Relaxed surfaces of ScRhSb (F-43m)

Miller indices refer to the conventional cell with roughly a = 6.3 Å. A slab's termination, or an adsorbate's site, needn't be the most stable one. Unless it was free, the lattice is the bulk crystal's, which may come from another functional.

A (100) slab (10 Rh, 10 Sb and 10 Sc atoms), relaxed in r2SCAN:
30
Lattice="6.2854 0 0 0 6.2854 0 0 0 30.6135" pbc="T T F"
Rh 1.571 4.714 7.732
Sb 3.189 0.046 9.014
Sb 6.239 3.096 9.014
Sc 3.074 3.212 9.077
Sc 0.069 6.216 9.077
Rh 1.571 1.571 10.549
Rh 4.714 4.714 10.549
Sc 3.145 0.003 12.157
Sb 6.284 0.001 12.168
Sb 3.144 3.142 12.168
Sc 6.283 3.14 12.157
Rh 4.714 1.571 13.733
Rh 1.571 4.714 13.731
Sc 0.002 0 15.307
Sb 3.144 0 15.307
Sc 3.141 3.143 15.307
Sb 6.284 3.143 15.307
Rh 1.571 1.571 16.883
Rh 4.714 4.714 16.88
Sb 3.144 3.144 18.445
Sb 6.284 6.284 18.445
Sc 6.283 3.145 18.457
Sc 3.145 6.283 18.457
Rh 4.714 1.571 20.065
Rh 1.571 4.714 20.064
Sc 0.069 0.069 21.536
Sc 3.074 3.074 21.536
Sb 6.239 3.189 21.599
Sb 3.189 6.239 21.599
Rh 1.571 1.571 22.882

A (100) slab (5 Rh, 5 Sb and 5 Sc atoms), relaxed in r2SCAN with the first 6 atoms held:
15
Lattice="4.4445 0 0 0 4.4445 0 0 0 29.0422" pbc="T T F"
Sc 0 0 12.164
Sb 2.222 2.222 12.164
Rh 0 2.222 13.735
Sb 0 0 15.307
Sc 2.222 2.222 15.307
Rh 2.222 0 16.878
Rh 0 2.222 7.661
Sb 0 0 9.014
Sc 2.222 2.222 9.014
Rh 2.222 0 10.56
Sb 2.222 2.222 18.437
Sc 0 0 18.457
Rh 0 2.222 20.051
Sc 2.222 2.222 21.502
Sb 0 0 21.594

A (110) slab (7 Rh, 7 Sb and 7 Sc atoms), relaxed in r2SCAN:
21
Lattice="4.4445 0 0 0 6.2854 0 0 0 28.2334" pbc="T T F"
Sb 0 3.087 7.413
Sc 0 0.018 7.568
Rh 2.222 1.629 7.607
Rh 0 4.727 9.583
Sc 2.222 3.111 9.668
Sb 2.222 6.28 9.703
Rh 2.222 1.573 11.896
Sb 0 3.14 11.899
Sc 0 6.279 11.889
Sb 2.222 0.01 14.117
Sc 2.222 3.153 14.117
Rh 0 4.718 14.117
Rh 2.222 1.573 16.337
Sb 0 3.14 16.335
Sc 0 6.279 16.345
Sb 2.222 6.28 18.531
Sc 2.222 3.111 18.565
Rh 0 4.727 18.651
Rh 2.222 1.629 20.626
Sc 0 0.018 20.665
Sb 0 3.087 20.82

A (111) slab (4 Rh, 4 Sb and 4 Sc atoms), relaxed in r2SCAN with the first 6 atoms held:
12
Lattice="4.4445 0 0 -2.2222 3.849 0 0 0 27.6011" pbc="T T F"
Sb 2.222 1.283 11.079
Rh 0 0 11.986
Sc 0 2.566 12.893
Sb 0 0 14.708
Rh 0 2.566 15.615
Sc 2.222 1.283 16.522
Sb 0 2.566 7.64
Rh 2.222 1.283 8.346
Sc 0 0 9.308
Sb 0 2.566 18.377
Rh 2.222 1.283 19.159
Sc 0 0 19.951

A (331) slab (10 Rh, 10 Sb and 10 Sc atoms), relaxed in r2SCAN with the first 12 atoms held:
30
Lattice="4.4445 0 0 2.2222 9.6865 0 0 0 28.5987" pbc="T T F"
Sb 4.444 4.079 11.776
Rh 2.222 2.549 12.136
Sc 4.444 1.02 12.497
Sb 2.222 7.647 13.218
Rh 4.444 6.118 13.578
Sc 2.222 4.588 13.939
Sb 2.222 1.529 14.66
Rh 0 0 15.02
Sc 4.444 8.157 15.381
Sb 4.444 5.098 16.102
Rh 2.222 3.569 16.462
Sc 4.444 2.039 16.823
Sb 4.444 2.896 7.583
Rh 2.222 1.569 7.975
Sc 2.222 9.636 8.293
Sb 2.222 6.538 8.966
Rh 4.444 5.037 9.178
Sc 2.222 3.515 9.645
Sb 2.222 0.479 10.382
Rh 2.222 8.644 10.645
Sc 4.444 7.102 11.042
Sb 2.222 8.658 17.538
Rh 4.444 7.17 17.954
Sc 2.222 5.587 18.271
Sb 2.222 2.534 19.013
Rh 4.444 1.067 19.242
Sc 4.444 9.174 19.604
Sb 4.444 6.206 20.504
Rh 2.222 4.672 20.638
Sc 4.444 3.233 20.892

A (210) slab (10 Rh, 10 Sb and 10 Sc atoms), relaxed in r2SCAN with the first 12 atoms held:
30
Lattice="6.2854 0 0 -3.1427 7.0273 0 0 0 28.2519" pbc="T T F"
Rh -1.571 3.514 11.666
Sc 0 1.405 12.369
Sb 3.143 1.405 12.369
Rh 1.571 6.325 13.072
Sb 0 4.216 13.775
Sc 3.143 4.216 13.775
Rh 1.571 2.108 14.477
Sb 0 0 15.18
Sc 3.143 0 15.18
Rh -1.571 4.919 15.883
Sc 0 2.811 16.585
Sb 3.143 2.811 16.585
Rh 4.785 2.033 7.672
Sb 3.136 0.045 8.094
Sc 6.187 0.075 8.298
Rh 1.451 5.008 8.969
Sb 0.049 2.848 9.603
Sc 3.183 2.799 9.568
Rh 1.565 0.709 10.205
Sc 0.017 5.648 10.954
Sb 3.134 5.605 10.972
Rh 4.691 0.733 17.333
Sb 0.007 5.642 17.959
Sc 3.162 5.615 18.001
Rh 1.565 3.504 18.74
Sb 0.035 1.38 19.393
Sc 3.188 1.431 19.417
Rh -1.618 6.234 19.952
Sc -0.095 4.13 20.588
Sb 3.149 4.184 20.818
